Relaxed structures: Fm-3m Au(111) on P21/c Ba2TiO4(10-1)

11 cells of Au(111) on 1 of Ba2TiO4(10-1), with [2-31] along [010]; the film is strained by +2.6% and −2.7% in the plane and +0.0% along its normal. The learned potential PET-MAD placed the film on the substrate, for up to three pairs of terminations. DFT then relaxed up to 6 Å on each side of the interface, with the rest of the substrate held and the rest of the film rigid, and the same atoms of each slab alone.

The interface (Au55Ba24O48Ti12), relaxed in r2SCAN+rVV10:
139
Lattice="7.6536 0 0 0 10.497 0 0 0 43.2" pbc="T T F"
O 0.936 0.413 6.949
O 4.827 2.398 7.065
Ba 2.191 2.599 7.427
O 3.703 9.778 7.669
Ba 6.048 0.283 7.893
O 7.555 3.457 8.106
O 5.271 5.269 8.074
Ti 5.717 3.523 8.15
Ti 1.97 10.087 8.162
Ba 3.798 7.308 8.361
Ba 0.019 6.218 8.597
O 1.312 8.497 8.735
O 1.928 0.828 9.529
O 5.297 2.916 9.819
O 2.398 5.77 9.79
O 5.892 7.609 9.855
O 6.219 10.436 10.702
Ba 0.02 2.288 10.99
O 7.563 5.057 11.015
Ba 4.984 5.149 11.162
Ti 5.535 8.811 11.169
Ba 3.81 1.307 11.372
Ti 1.672 5.25 11.358
Ba 1.205 8.904 11.359
O 3.757 8.923 11.374
O 2.439 3.667 11.805
O 2.032 6.476 12.656
O 1.341 0.73 12.789
O 6.312 8.313 12.754
O 5.622 2.567 12.888
O 5.209 5.358 13.828
O 3.91 0.063 14.086
Ba 3.83 7.769 14.147
Ba 6.448 0.152 14.192
Ti 5.966 3.741 14.232
Ti 2.139 0.236 14.354
Ba 2.622 3.825 14.394
Ba 0.004 6.705 14.438
O 0.083 3.913 14.5
O 1.383 9.116 14.757
O 1.795 1.409 15.698
O 5.168 3.247 15.796
O 2.486 6.16 15.832
O 5.859 7.997 15.93
O 6.271 0.291 16.871
O 7.57 5.494 17.128
Ba 7.65 2.702 17.19
Ba 5.032 5.582 17.234
Ti 5.514 9.171 17.274
Ti 1.687 5.666 17.396
Ba 1.205 9.255 17.436
Ba 3.823 1.638 17.481
O 3.744 9.344 17.542
O 2.444 4.049 17.8
O 2.032 6.84 18.741
O 6.312 8.677 18.839
O 1.341 1.093 18.874
O 5.622 2.931 18.972
O 5.234 5.706 19.924
O 3.889 0.502 20.181
Ba 3.818 8.144 20.169
Ba 6.451 0.463 20.295
Ti 5.999 4.097 20.318
Ti 2.12 0.59 20.449
Ba 2.662 4.197 20.478
Ba 0.003 7.059 20.494
O 0.111 4.269 20.558
O 1.399 9.446 20.802
O 1.738 1.704 21.842
O 2.453 6.512 21.786
O 5.771 8.524 21.891
O 5.324 3.606 21.951
O 6.384 0.613 23.015
Ba 7.653 3.038 23.201
O 0.03 5.977 23.205
Ti 5.45 9.577 23.333
Ba 3.856 2.062 23.408
O 2.384 4.223 23.394
Ti 1.82 5.93 23.375
Ba 5.161 6.244 23.443
O 3.7 9.985 23.427
Ba 1.277 9.296 23.508
O 2.668 7.149 24.487
O 6.146 8.451 24.603
Au 1.471 1.512 26.468
Au 6.386 0.635 26.584
Au 7.029 3.402 26.556
Au 2.129 4.269 26.552
Au 0.034 6.173 26.629
Au 2.797 7.133 26.635
Au 3.602 10.208 26.586
Au 4.282 2.487 26.658
Au 4.936 5.245 26.652
Au 5.715 8.235 26.69
Au 0.875 9.243 26.788
Au 3.967 8.479 28.929
Au 4.704 0.85 29.025
Au 7.481 1.811 29.018
Au 2.584 2.766 29.013
Au 0.495 4.649 29.026
Au 3.275 5.609 29.006
Au 6.056 6.587 29.009
Au 1.192 7.514 29.02
Au 6.764 9.454 29.049
Au 5.378 3.707 29.073
Au 1.946 10.437 29.071
Au 0.205 0.198 31.378
Au 2.988 1.152 31.378
Au 5.771 2.106 31.378
Au 0.901 3.061 31.378
Au 3.684 4.015 31.378
Au 6.467 4.969 31.378
Au 1.597 5.923 31.378
Au 4.38 6.878 31.378
Au 7.163 7.832 31.378
Au 2.292 8.786 31.378
Au 5.076 9.74 31.378
Au 6.225 0.503 33.747
Au 1.354 1.457 33.747
Au 4.137 2.411 33.747
Au 6.92 3.366 33.747
Au 2.05 4.32 33.747
Au 4.833 5.274 33.747
Au 7.616 6.228 33.747
Au 2.746 7.183 33.747
Au 5.529 8.137 33.747
Au 0.658 9.091 33.747
Au 3.442 10.046 33.747
Au 4.59 0.812 36.177
Au 7.373 1.767 36.177
Au 2.502 2.721 36.177
Au 5.285 3.675 36.177
Au 0.415 4.629 36.177
Au 3.198 5.584 36.177
Au 5.981 6.538 36.177
Au 1.111 7.492 36.177
Au 3.894 8.447 36.177
Au 6.677 9.401 36.177
Au 1.807 10.355 36.177

The strained slab of Fm-3m Au(111) alone (Au55), relaxed in r2SCAN+rVV10:
55
Lattice="7.6536 0 0 0 10.497 0 0 0 23.04" pbc="T T F"
Au 6.368 0.556 6.761
Au 1.497 1.511 6.761
Au 4.28 2.465 6.76
Au 7.064 3.419 6.761
Au 2.194 4.373 6.761
Au 4.976 5.327 6.761
Au 0.106 6.282 6.762
Au 2.889 7.237 6.761
Au 5.673 8.19 6.762
Au 0.802 9.145 6.761
Au 3.584 10.099 6.762
Au 4.703 0.845 9.17
Au 7.486 1.798 9.17
Au 2.615 2.752 9.17
Au 5.397 3.707 9.17
Au 0.528 4.661 9.17
Au 3.31 5.615 9.17
Au 6.093 6.569 9.17
Au 1.223 7.524 9.17
Au 4.007 8.478 9.17
Au 6.789 9.432 9.171
Au 1.919 10.387 9.17
Au 0.249 0.188 11.527
Au 3.033 1.142 11.527
Au 5.816 2.096 11.527
Au 0.945 3.05 11.527
Au 3.728 4.005 11.527
Au 6.511 4.959 11.527
Au 1.641 5.913 11.527
Au 4.424 6.868 11.527
Au 7.207 7.822 11.527
Au 2.337 8.776 11.527
Au 5.12 9.73 11.527
Au 6.269 0.493 13.897
Au 1.398 1.447 13.897
Au 4.182 2.401 13.897
Au 6.965 3.356 13.897
Au 2.094 4.31 13.897
Au 4.877 5.264 13.897
Au 0.007 6.218 13.897
Au 2.79 7.173 13.897
Au 5.573 8.127 13.897
Au 0.703 9.081 13.897
Au 3.486 10.036 13.897
Au 4.634 0.802 16.326
Au 7.417 1.757 16.326
Au 2.547 2.711 16.326
Au 5.33 3.665 16.326
Au 0.459 4.619 16.326
Au 3.242 5.574 16.326
Au 6.026 6.528 16.326
Au 1.155 7.482 16.326
Au 3.938 8.437 16.326
Au 6.721 9.391 16.326
Au 1.851 10.345 16.326
